Relaxed structures: amorphous Si61H39 at 1.819 g/cm³

A learned potential made each cell by melting and quenching, and DFT then relaxed it at 0 K.

A cell of the glass, at a fixed density (H54Si84), relaxed in r2SCAN+rVV10:
138
Lattice="13.0124 0 0 0 13.0124 0 0 0 13.0124" pbc="T T T"
H 2.044 5.877 0.203
Si 5.463 1.694 0.342
Si 6.663 3.839 0.484
Si 6.745 12.68 0.476
Si 10.028 1.316 0.608
H 8.984 7.579 0.663
Si 4.972 8.481 0.741
Si 12.01 9.769 0.662
Si 9.844 10.664 0.741
H 7.187 9.165 0.906
H 0.142 10.681 0.904
H 1.645 1.96 1.042
H 11.255 6.756 1.086
H 0.622 7.13 1.103
Si 5.307 10.859 1.131
H 9.705 4.391 1.217
Si 8.578 8.86 1.312
H 2.279 10.253 1.304
Si 3.044 11.534 1.319
H 11.303 1.501 1.376
Si 8.824 3.193 1.37
Si 4.683 4.799 1.541
H 4.596 1.806 1.558
Si 12.329 7.653 1.594
Si 8.838 12.583 1.565
H 12.497 12.566 1.934
H 0.99 2.589 2.638
Si 4.948 6.918 2.563
H 4.273 3.889 2.656
H 9.81 5.953 2.814
H 1.598 9.851 3.235
H 3.077 0.947 3.302
H 5.42 1.638 3.257
Si 5.449 11.451 3.373
Si 12.733 12.767 3.387
Si 3.339 12.499 3.459
Si 9.1 2.507 3.618
H 11.512 4.617 3.641
Si 8.756 8.787 3.568
Si 9.002 0.103 3.825
Si 0.25 2.008 3.783
Si 6.718 5.775 3.801
Si 8.898 6.522 3.834
H 0.862 11.892 3.768
Si 12.384 7.968 3.879
Si 11.287 3.228 4.139
Si 1.493 8.828 4.315
H 7.543 9.317 4.266
Si 3.704 7.884 4.397
Si 10.735 9.571 4.492
Si 10.911 11.98 4.64
Si 5.803 1.61 4.699
Si 7.243 3.541 4.65
H 12.079 6.773 4.718
Si 6.957 12.531 4.781
H 4.533 4.543 5.112
H 6.324 6.288 5.143
Si 4.781 9.941 5.051
H 1.612 5.314 5.177
H 3.766 6.917 5.527
Si 3.124 11.562 5.625
Si 1.509 2.216 5.788
Si 3.908 1.889 6.113
Si 9.408 6.314 6.079
H 10.729 5.663 6.297
Si 1.436 10.128 6.258
Si 11.504 3.26 6.437
Si 1.854 4.515 6.429
H 6.538 7.645 6.386
Si 6.554 10.769 6.402
Si 4.171 4.185 6.525
Si 10.047 8.586 6.499
Si 7.889 4.541 6.665
H 12.331 4.461 6.719
H 7.23 1.524 6.893
Si 11.336 12.533 6.885
H 12.749 6.531 7.089
Si 12.739 1.425 7.169
H 2.112 9.309 7.3
Si 3.792 13.008 7.446
Si 8.484 9.962 7.495
H 3.138 7.57 7.592
Si 12.729 10.847 7.642
Si 9.61 3.424 7.681
Si 6.189 7.299 7.793
Si 5.935 4.976 7.862
Si 0.662 5.795 7.991
Si 7.412 0.686 8.119
H 9.372 2.013 8.122
Si 9.284 12.202 8.101
Si 11.524 8.961 8.23
Si 5.758 12.022 8.196
H 2.629 0.01 8.4
Si 4.189 8.17 8.438
H 4.147 9.652 8.354
H 0.004 1.509 8.633
H 1.543 6.817 8.616
H 12.393 7.894 8.775
H 0.482 11.363 8.822
Si 7.909 8.194 9.057
H 2.582 2.579 9.262
H 10.587 9.315 9.338
Si 10.23 4.644 9.523
Si 4 2.137 9.552
Si 12.548 4.779 9.782
H 2.74 10.575 9.8
H 0.017 3.38 9.923
H 2.416 4.758 9.887
Si 5.754 3.958 9.963
Si 7.252 2.03 10.112
Si 8.851 6.338 10.344
Si 5.768 11.167 10.386
Si 9.311 12.281 10.448
Si 4.079 7.311 10.596
H 12.442 10.201 10.592
Si 3.628 5.009 10.726
Si 9.343 2.928 10.802
Si 7.234 9.343 10.921
H 12.878 5.511 11.041
H 12.016 1.026 11.071
H 11.796 7.91 11.083
Si 3.523 10.698 11.07
Si 7.13 12.918 11.209
Si 10.552 1.021 11.358
H 9.652 6.955 11.446
Si 11.568 9.335 11.435
Si 9.383 10.245 11.52
Si 6.95 5.358 11.564
Si 3.708 1.437 11.791
H 0.789 2.658 11.91
Si 6.049 7.547 11.889
H 1.134 12.631 11.914
H 9.05 3.589 12.108
Si 3.125 8.66 12.236
Si 2.586 12.466 12.245
H 1.662 8.62 12.549
Si 1.993 2.644 12.786
Si 2.962 4.727 12.953

A cell of the glass, at a fixed density (H54Si85), relaxed in r2SCAN+rVV10:
139
Lattice="13.0627 0 0 0 13.0627 0 0 0 13.0627" pbc="T T T"
H 0.397 1.368 0.005
H 11.186 8.981 0.012
H 12.271 6.791 0.119
H 9.338 6.674 0.16
Si 8.154 9.375 0.188
H 7.737 4.443 0.364
H 4.628 10.688 0.868
Si 7.696 11.507 0.946
H 8.148 1.832 0.952
Si 4.669 4.001 1.15
Si 2.084 8.712 1.226
Si 3.514 6 1.387
Si 5.354 7.502 1.368
Si 9.164 7.713 1.493
Si 6.931 4.536 1.623
Si 0.437 10.305 1.604
Si 4.229 9.518 1.697
Si 12.556 3.961 1.807
H 1.021 11.665 1.761
Si 9.787 12.167 1.758
H 11.091 3.665 1.879
H 4.222 2.865 2.006
H 6.632 11.695 1.977
H 9.697 0.484 2.33
H 7.443 3.501 2.546
Si 7.255 6.707 2.467
H 0.225 2.947 2.612
Si 11.206 7.739 2.618
Si 12.84 6.067 2.733
Si 1.952 6.989 2.842
H 6.339 0.963 3.291
H 12.309 0.934 3.436
Si 12.263 9.635 3.446
H 8.47 2.1 3.533
H 5.209 5.111 3.527
H 2.465 11.152 3.478
Si 10.225 10.743 3.618
Si 3.528 10.164 3.821
H 8.927 4.333 3.906
Si 7.328 1.508 4.267
H 10.587 2.354 4.321
H 1.708 3.715 4.381
H 0.11 12.085 4.402
Si 11.323 6.385 4.478
Si 11.509 1.236 4.657
Si 7.711 7.127 4.702
Si 2.46 8.257 4.763
Si 8.676 9.302 4.817
Si 9.338 5.344 4.922
Si 5.115 4.846 4.993
H 3.668 4.611 5.25
H 2.264 12.637 5.157
H 12.619 4.276 5.313
Si 10.358 12.342 5.301
Si 1.027 4.38 5.523
Si 0.344 9.052 5.474
Si 4.845 11.112 5.502
H 1.428 5.809 5.593
Si 0.871 12.465 5.634
Si 6.325 3.004 5.726
Si 7.132 10.839 5.734
Si 8.154 12.935 5.678
Si 5.859 6.705 6.176
Si 11.825 7.636 6.339
H 3.357 2.541 6.378
Si 12.928 1.281 6.497
H 10.462 2.843 6.476
Si 3.666 7.528 6.643
Si 9.939 8.951 6.789
Si 4.621 1.998 6.941
Si 9.789 4.119 6.858
Si 4.162 12.801 7.008
Si 3.876 9.751 7.085
Si 0.244 10.772 7.086
H 2.502 10.304 7.239
Si 10.956 11.093 7.247
Si 1.011 3.085 7.399
H 2.714 12.768 7.369
Si 7.642 3.721 7.521
H 3.579 4.419 7.947
Si 8.179 0.146 8.008
Si 7.058 5.944 8.078
Si 7.205 11.067 8.065
H 2.175 2.601 8.177
Si 12.664 6.596 8.22
Si 2.013 6.95 8.297
Si 8.76 7.658 8.431
Si 11.959 1.114 8.635
H 4.411 10.218 8.567
Si 10.869 5.074 8.682
Si 5.153 11.713 8.805
Si 10.234 12.65 8.877
Si 12.404 3.381 8.989
Si 7.371 2.032 9.108
Si 3.335 5.272 9.145
Si 5.054 2.2 9.241
H 2.141 8.109 9.25
Si 0.974 11.072 9.309
Si 7.428 9.285 9.491
H 2.454 10.94 9.465
Si 5.462 6.039 9.79
H 1.832 0.962 9.881
H 4.828 3.49 9.928
Si 0.54 0.214 9.993
H 4.295 1.178 10.005
H 0.175 3.623 10.197
H 2.748 4.439 10.237
Si 12.333 7.526 10.312
Si 10.016 7.846 10.422
Si 5.545 8.263 10.436
H 4.226 8.948 10.472
Si 9.57 4.75 10.728
H 9.945 1.684 10.831
Si 8.751 2.59 10.905
Si 0.279 9.536 10.92
H 5.903 5.229 10.974
Si 9.534 12.04 11.037
Si 9.037 9.805 11.128
Si 5.32 11.946 11.152
H 3.048 7.203 11.475
H 1.635 9.197 11.455
H 10.673 4.73 11.745
Si 8.538 6.559 11.729
H 5.124 10.58 11.703
H 4.262 12.808 11.749
H 12.143 3.057 11.981
Si 7.427 12.639 11.969
Si 0.084 6.225 12.111
Si 0.079 0.138 12.298
H 1.46 3.402 12.383
Si 6.58 7.84 12.451
Si 0.089 3.939 12.614
Si 7.519 1.778 12.669
H 6.152 2.349 12.702
Si 2.242 6.981 12.715
H 1.122 12.211 12.702
H 4.472 3.62 12.785
Si 12.108 10.128 12.815
Si 11.07 12.19 12.81

A cell of the glass, at a fixed density (H54Si84), relaxed in r2SCAN+rVV10:
138
Lattice="13.0124 0 0 0 13.0124 0 0 0 13.0124" pbc="T T T"
Si 7.06 10.43 0.025
H 6.362 1.041 0.127
Si 2.039 10.589 0.207
Si 10.921 5.8 0.254
Si 11.997 7.878 0.259
H 9.841 0.665 0.449
H 10.99 2.788 0.393
Si 3.078 2.675 0.591
H 2.579 4.065 0.735
H 4.466 5.432 0.815
H 4.407 12.615 0.801
Si 1.156 7.134 0.897
Si 6.723 8.257 0.937
Si 11.291 10.001 0.947
H 6.524 11.354 1.077
Si 1.602 1.042 1.281
H 4.253 2.464 1.477
Si 3.11 12.286 1.466
H 8.436 12.943 1.482
Si 2.415 8.885 1.724
H 1.068 5.922 1.76
H 6.862 5.025 2.081
H 11.093 0.556 2.19
H 6.411 1.058 2.197
Si 4.754 8.484 2.226
H 9.333 9.12 2.419
Si 10.208 6.077 2.528
Si 8.524 7.859 2.505
Si 7.667 0.405 2.658
H 12.944 4.345 2.781
H 5.145 3.515 2.895
H 9.527 4.884 3.132
Si 12 10.677 3.094
Si 5.929 4.731 3.211
Si 11.899 0.009 3.316
Si 0.768 1.336 3.399
H 8.473 1.433 3.38
Si 4.577 6.601 3.553
Si 1.084 9.597 3.569
Si 3.658 11.862 3.743
Si 5.345 10.151 3.824
Si 0.149 3.487 3.981
Si 7.055 11.773 4.19
H 1.778 0.876 4.392
H 6.742 4.454 4.42
H 11.07 0.298 4.519
Si 11.539 6.743 4.489
H 11.889 3.426 4.744
Si 2.646 6.377 4.824
Si 8.038 7.814 4.803
Si 5.237 0.064 4.946
H 5.346 1.55 4.924
H 5.229 7.277 4.942
Si 0.676 7.713 4.884
H 3.079 3.217 5.18
H 7.943 6.363 5.171
Si 10.908 10.474 5.191
Si 1.968 11.062 5.158
Si 1.97 4.216 5.272
H 11.479 5.511 5.331
H 9.212 0.178 5.571
Si 10.183 8.293 5.623
Si 5.982 8.692 5.579
Si 8.918 11.729 5.675
H 0.032 1.628 6.025
H 7.151 2.91 6.03
H 3.257 6.798 6.14
H 4.788 12.61 6.291
Si 12.834 11.464 6.354
H 5.606 5.336 6.564
Si 12.339 0.66 6.901
H 10.879 0.926 6.901
Si 3.118 9.979 6.902
H 2.281 0.849 6.995
H 9.735 5.231 7.036
H 9.286 3.017 7.145
H 11.684 3.153 7.132
Si 1.229 8.525 7.119
H 5.455 1.574 7.303
Si 7.858 2.637 7.308
Si 1.404 4.666 7.488
Si 5.381 9.752 7.547
H 7.824 1.177 7.558
Si 9.906 7.873 7.894
Si 5.852 5.666 8.001
Si 8.567 11.571 8.02
Si 12.281 4.089 8.128
H 12.842 0.873 8.284
Si 10.482 5.583 8.294
Si 2.738 0.538 8.39
H 4.128 3.518 8.45
Si 1.726 6.731 8.428
Si 0.418 10.364 8.364
Si 5.099 0.775 8.507
H 9.238 12.803 8.534
Si 7.813 6.872 8.614
Si 6.288 11.701 8.711
Si 2.509 11.29 8.772
Si 2.834 3.838 9.138
Si 6.892 3.821 9.122
Si 4.042 6.738 9.124
Si 9.923 9.948 9.095
Si 5.074 8.744 9.629
H 9.556 2.113 9.82
Si 8.783 5.085 9.834
H 11.012 0.154 9.963
Si 1.792 1.995 9.971
Si 12.589 2.94 10.138
Si 12.032 10.314 10.195
Si 5.618 2.158 10.309
Si 0.239 6.567 10.345
Si 10.766 1.532 10.472
Si 7.114 7.982 10.503
Si 4.003 10.633 10.491
Si 3.518 5.341 10.879
Si 11.65 8.156 10.985
Si 9.275 8.877 11.007
Si 6.093 11.544 11.107
H 0.571 0.66 11.449
Si 3.55 1.868 11.48
H 2.716 8.214 11.526
H 8.195 0.701 11.611
Si 6.709 0.706 11.735
Si 12.619 4.716 11.74
H 3.726 0.404 11.795
Si 2.023 6.904 11.773
H 3.033 10.42 11.925
H 9.719 11.798 11.967
Si 8.881 5.357 12.163
Si 6.889 6.597 12.329
Si 5.145 5.081 12.535
Si 12.799 11.071 12.458
H 0.782 4.415 12.615
H 5.735 3.721 12.693
H 8.556 3.988 12.694
Si 9.361 10.534 12.684
Si 12.962 0.363 12.781
Si 10.888 1.442 12.77

A cell of the glass, at a fixed density (H54Si85), relaxed in r2SCAN+rVV10:
139
Lattice="13.0627 0 0 0 13.0627 0 0 0 13.0627" pbc="T T T"
H 5.409 0.189 0.046
Si 11.719 10.549 0.042
Si 9.824 7.264 0.232
Si 7.601 9.882 0.21
Si 11.339 12.848 0.397
Si 1.245 4.514 0.454
H 8.171 12.981 0.462
Si 12.289 3.394 0.638
H 7.035 1.771 0.677
H 8.618 3.381 0.694
Si 5.081 6.831 0.744
Si 3.177 11.369 0.835
Si 0.917 10.522 0.881
Si 0.876 1.719 1.135
H 8.76 6.708 1.109
H 8.611 10.487 1.141
Si 5.855 1.037 1.197
Si 4.551 2.951 1.184
H 1.212 8.995 1.217
H 2.902 12.803 1.154
Si 9.292 0.337 1.336
Si 11.077 8.772 1.497
Si 0.131 7.788 1.637
Si 5.988 8.831 1.634
Si 9.071 2.644 1.896
Si 2.398 3.221 2.026
Si 5.478 4.922 2.096
H 6.973 4.899 2.177
Si 12.563 0.387 2.337
Si 4.794 10.724 2.455
Si 11.107 3.551 2.672
H 7.973 2.697 2.901
H 6.711 8.404 2.863
Si 0.301 11.424 2.897
H 8.528 7.815 3.024
Si 6.237 12.607 2.958
Si 3.237 8.061 3.324
Si 9.731 8.566 3.45
Si 8.577 12.552 3.429
Si 1.02 7.663 3.85
H 5.129 2.194 3.993
Si 11.61 1.698 4.096
Si 2.434 3.996 4.219
Si 4.618 4.918 4.291
Si 3.538 10.127 4.335
Si 11.53 5.154 4.362
Si 9.424 10.643 4.421
Si 11.736 10.927 4.453
Si 5.213 0.83 4.599
Si 1.797 11.68 4.615
Si 0.747 5.518 4.758
H 7.482 3.398 5.02
Si 9.591 0.903 5.08
Si 4.406 7.071 5.079
Si 10.877 7.341 5.055
H 5.43 4.045 5.185
H 5.769 7.665 5.246
Si 12.609 8.92 5.305
Si 3.117 0.314 5.358
H 10.93 4.296 5.444
H 4.475 10.213 5.501
Si 2.078 2.342 5.828
H 8.419 5.825 5.867
Si 8.114 2.428 5.961
Si 12.976 12.224 6.027
Si 12.916 1.659 6.115
Si 6.296 1.08 6.63
Si 9.511 6.426 6.692
H 6.203 9.272 6.672
Si 9.046 10.729 6.766
Si 1.123 6.254 6.983
H 0.514 7.614 7.039
Si 3.46 6.504 7.135
H 6.493 5.491 7.223
H 3.122 9.068 7.194
Si 0.115 10.233 7.239
Si 9.796 12.917 7.244
H 3.935 5.095 7.3
H 10.027 9.773 7.377
Si 3.435 12.225 7.447
Si 6.906 10.224 7.571
H 11.246 12.652 7.552
H 8.89 7.348 7.693
Si 10.392 4.626 7.933
Si 2.378 10.175 7.856
Si 5.738 12.232 7.918
Si 5.233 2.604 8.046
Si 2.938 2.707 7.964
Si 12.196 3.087 8.051
Si 8.533 3.298 8.063
Si 6.543 4.486 8.318
H 3.906 7.236 8.353
Si 0.366 5.013 8.822
H 12.127 7.967 8.939
H 7.077 9.565 8.9
Si 2.546 0.685 8.976
Si 9.196 1.292 9.102
H 1.085 0.4 9.166
H 10.609 5.261 9.269
Si 12.402 9.378 9.339
H 5.539 1.994 9.392
Si 2.367 4.265 9.558
H 6.333 5.166 9.624
H 3.422 5.302 9.721
Si 11.307 2.049 10.032
Si 1.61 9.494 9.976
H 2.132 8.129 10.245
Si 5.677 12.539 10.261
H 8.893 5.714 10.505
H 10.22 11.335 10.479
H 8.128 8.087 10.604
H 12.539 12.192 10.626
H 11.473 6.882 10.728
Si 7.792 0.401 10.773
H 5.652 11.134 10.774
Si 12.495 5.811 10.9
Si 3.747 0.762 11.001
H 8.116 3.486 10.956
Si 10.784 10.041 10.963
H 3.64 6.89 11.124
H 1.885 10.395 11.132
H 5.262 3.743 11.19
Si 12.427 0.43 11.367
H 8.591 12.371 11.39
Si 8.95 4.597 11.481
Si 2.037 3.35 11.638
Si 11.209 3.873 11.621
Si 8.94 8.699 11.693
H 7.673 1.499 11.768
Si 4.286 2.88 11.917
Si 1.534 1.095 12.046
Si 3.216 7.356 12.475
H 3.248 8.85 12.454
H 3.713 11.279 12.513
H 6.898 11.034 12.648
H 8.295 5.081 12.717
H 6.052 6.491 12.69
Si 0.959 6.642 12.745
H 10.704 6.134 12.885

A cell of the glass, at a fixed density (H54Si84), relaxed in r2SCAN+rVV10:
138
Lattice="13.0124 0 0 0 13.0124 0 0 0 13.0124" pbc="T T T"
H 1.964 11.721 0.027
Si 8.852 5.033 0.149
Si 11.156 5.486 0.092
Si 0.992 10.639 0.362
Si 8.916 1.011 0.539
H 4.296 10.713 0.643
Si 8.518 10.692 0.662
H 12.639 8.224 0.822
Si 5.357 1.334 0.891
H 10.319 0.816 0.993
H 0.73 0.912 1.023
H 1.747 9.498 0.962
Si 11.32 7.595 1.143
H 11.535 12.404 1.126
Si 2.926 6.645 1.319
H 9.65 11.339 1.392
Si 0.441 2.219 1.688
Si 3.908 4.432 1.774
Si 12.381 11.433 1.849
Si 4.796 7.896 1.956
Si 4.739 10.269 1.999
Si 7.229 0.685 2.108
H 1.743 7.143 2.075
H 10.478 3.213 2.194
H 7.98 8.46 2.164
H 2.969 12.81 2.191
H 11.528 10.297 2.287
Si 6.894 11.286 2.313
Si 8.078 5.247 2.377
Si 3.883 0.886 2.584
H 0.983 5.181 2.555
H 1.926 11.458 2.578
H 12.503 1.938 2.804
Si 2.512 2.797 2.766
Si 5.991 4.284 3.043
H 12.916 12.109 3.056
Si 8.413 7.44 3.163
Si 9.912 4.04 3.303
Si 10.743 7.569 3.381
Si 2.941 10.821 3.442
H 7.459 10.81 3.616
H 0.098 9.589 3.813
Si 6.828 2.224 3.852
Si 0.842 5.373 4.03
H 10.834 0.414 4.051
H 11.144 8.782 4.148
Si 4.404 7.227 4.23
Si 11.501 5.564 4.258
Si 1.418 9.398 4.465
H 3.306 11.787 4.517
Si 5.084 0.879 4.64
Si 2.09 7.203 4.758
Si 8.866 2.746 4.93
Si 2.034 3.548 4.949
H 8.748 12.646 4.971
H 12.064 2.911 5.12
Si 5.421 5.286 5.093
H 5.216 10.341 5.079
Si 9.861 0.608 5.167
H 3.997 1.684 5.294
Si 7.593 8.058 5.256
Si 5.429 8.922 5.483
H 0.301 12.862 5.789
H 8.564 8.983 5.895
Si 0.16 2.883 6.136
Si 3.974 3.878 6.31
Si 7.215 6.058 6.388
Si 10.912 5.674 6.489
Si 8.911 4.466 6.575
Si 5.593 0.029 6.809
H 10.349 8.939 6.757
Si 1.532 9.875 6.755
H 8.315 11.324 6.915
Si 0.073 0.774 6.953
H 2.818 10.578 7.004
Si 1.948 7.595 7.09
H 4.401 12.212 7.14
H 2.631 12.733 7.198
Si 10.833 0.482 7.287
H 8.052 1.262 7.288
H 12.515 8.132 7.295
Si 11.056 7.817 7.423
H 0.423 10.504 7.518
H 3.591 7.59 7.57
Si 5.105 2.211 7.7
Si 12.463 4.462 7.75
Si 4.97 8.51 7.727
Si 7.239 11.692 7.88
H 6.539 10.393 8.179
Si 1.851 0.271 8.34
Si 3.22 4.749 8.32
Si 9.037 1.473 8.417
Si 1.225 5.891 8.473
Si 6.462 6.865 8.46
H 4.4 9.514 8.662
Si 8.807 3.741 8.764
H 11.308 10.654 8.832
H 2.695 3.483 8.942
Si 10.699 12.002 9.024
Si 6.51 3.387 9.215
H 1.581 12.131 9.24
Si 3.554 1.498 9.362
Si 5.157 5.296 9.532
Si 11.003 4.06 9.639
H 4.214 0.182 9.654
Si 10.441 7.741 9.676
Si 8.541 12.527 9.693
Si 8.097 7.676 9.974
H 0.469 2.953 10.07
H 7.765 9.138 10.089
H 0.365 10.913 10.298
H 0.138 0.549 10.572
Si 11.692 0.298 10.767
Si 0.889 5.925 10.767
Si 11.527 6.013 10.844
H 10.063 10.712 10.815
H 0.729 8.645 10.899
Si 10.789 9.467 11.182
H 5.027 12.4 11.177
Si 6.518 2.435 11.308
Si 1.06 3.643 11.268
Si 0.062 9.901 11.349
Si 10.883 2.462 11.36
Si 3.049 2.403 11.514
H 2.918 8.24 11.653
Si 4.687 5.65 11.759
Si 5.966 0.208 11.979
Si 2.666 6.811 12.009
Si 8.112 12.371 12.043
H 11.586 12.467 11.994
Si 8.667 2.879 12.215
Si 8.065 7.026 12.232
H 5.455 8.622 12.236
H 2.606 1.173 12.255
Si 4.801 3.43 12.732
Si 5.88 7.343 12.905
Si 12.419 3.444 12.951
Si 9.568 8.675 13.001

A cell of the glass, at a fixed density (H54Si85), relaxed in r2SCAN+rVV10:
139
Lattice="13.0627 0 0 0 13.0627 0 0 0 13.0627" pbc="T T T"
H 5.221 6.287 0.045
Si 7.456 2.446 0.113
H 7.576 10.291 0.127
Si 6.512 11.336 0.208
H 1.958 9.127 0.269
Si 9.615 3.457 0.394
H 0.68 4.111 0.376
Si 7.971 0.145 0.454
Si 12.55 11.153 0.499
H 12.667 7.507 0.595
H 7.87 8.177 0.564
H 12.511 2.393 1.091
H 12.975 9.872 1.132
H 6.868 5.217 1.157
H 1.403 6.579 1.339
H 5.186 8.84 1.266
Si 4.683 10.258 1.273
H 10.063 2.452 1.42
Si 4.167 3.376 1.41
Si 4.154 1.021 1.468
Si 10.36 5.425 1.478
H 11.813 11.924 1.537
Si 6.534 3.862 1.693
Si 1.926 0.286 1.768
H 9.366 6.446 1.914
H 8.559 9.924 2.123
Si 0.053 1.641 2.211
H 3.554 7.142 2.234
Si 2.261 6.464 2.548
H 10.363 0.186 2.609
Si 8.894 13.054 2.616
H 11.102 4.95 2.687
H 12.12 0.723 2.822
Si 2.753 4.246 3.015
Si 8.213 10.877 3.221
Si 5.562 0.54 3.288
Si 3.96 10.592 3.458
Si 2.095 12.026 3.63
H 5.748 6.176 3.694
Si 1.079 2.856 3.813
Si 7.601 3.76 3.791
H 0.883 11.172 3.77
H 3.532 9.231 3.889
Si 7.624 1.432 4.003
H 11.611 11.038 3.958
Si 6.032 11.406 4.013
H 0.668 8.735 4.146
H 10.314 7.55 4.18
Si 1.349 7.442 4.466
Si 5.956 5.117 4.734
Si 4.255 1.643 4.829
H 10.629 3.451 4.78
Si 2.077 0.926 4.901
Si 3.976 3.931 4.956
Si 9.533 4.441 5.03
H 10.621 12.862 5.118
H 4.469 7.605 5.185
Si 10.553 6.594 5.3
Si 11.113 11.467 5.303
H 11.967 1.335 5.397
Si 9.012 10.384 5.368
H 8.924 8.924 5.614
Si 0.338 3.943 5.703
Si 12.841 6.175 5.701
Si 3.185 7.83 5.909
H 0.893 10.448 5.973
Si 7.076 11.487 6.085
Si 7.465 0.707 6.25
H 3.204 9.219 6.446
Si 12.647 1.958 6.575
Si 2.379 4.197 6.723
Si 6.8 5.855 6.747
Si 13.06 11.404 6.681
H 7.198 7.296 6.842
H 0.105 8.761 6.811
Si 5.205 1.29 6.858
Si 1.356 0.27 7.045
Si 8.515 4.376 7.15
Si 10.492 7.495 7.509
Si 3.115 6.197 7.567
Si 3.789 12.61 7.597
Si 12.806 7.582 7.652
H 9.73 8.732 7.84
Si 5.606 11.156 7.806
Si 9.165 0.903 7.86
H 2.296 10.391 8.017
H 12.702 10.77 7.98
Si 11.123 2.075 8.246
Si 5.169 5.238 8.213
H 5.425 9.743 8.261
Si 4.701 2.952 8.404
Si 9.61 5.709 8.709
Si 2.39 3.144 8.845
Si 8.289 2.781 8.884
H 9.331 11.053 9.008
H 3.641 12.828 9.091
H 12.056 12.327 9.192
Si 1.47 1.097 9.349
H 5.545 7.873 9.286
H 8.105 8.485 9.278
Si 1.958 10.185 9.448
Si 8.814 12.363 9.502
Si 6.508 12.544 9.477
Si 6.296 1.861 9.641
H 8.482 6.164 9.591
Si 12.277 0.658 9.677
Si 10.317 3.739 9.703
Si 0.888 8.112 9.685
Si 2.652 6.613 9.822
H 1.116 11.319 9.93
Si 4.991 6.691 10.005
H 10.476 7.797 10.356
H 6.382 9.672 10.426
Si 7.724 9.092 10.574
H 11.431 10.397 10.616
Si 2.056 4.56 10.746
H 13.046 8.112 10.878
H 4.422 8.761 10.927
Si 3.767 10.092 10.895
H 8.68 10.171 10.908
Si 5.411 11.683 11.29
Si 2.319 0.974 11.561
Si 5.627 2.434 11.71
Si 11.414 0.952 11.764
Si 11.208 3.257 11.775
H 6.552 4.724 11.765
Si 10.253 7.542 11.806
Si 9.517 12.648 11.758
Si 6.139 6.142 11.945
Si 10.912 10.75 11.967
Si 0.074 4.57 12.146
Si 3.419 3.257 12.202
Si 4.484 0.484 12.253
Si 7.971 7.548 12.281
H 10.392 9.157 12.356
H 12.253 0.566 12.926
Si 1.487 12.219 12.893
Si 11.884 6.41 13.019
Si 2.815 10.294 12.952
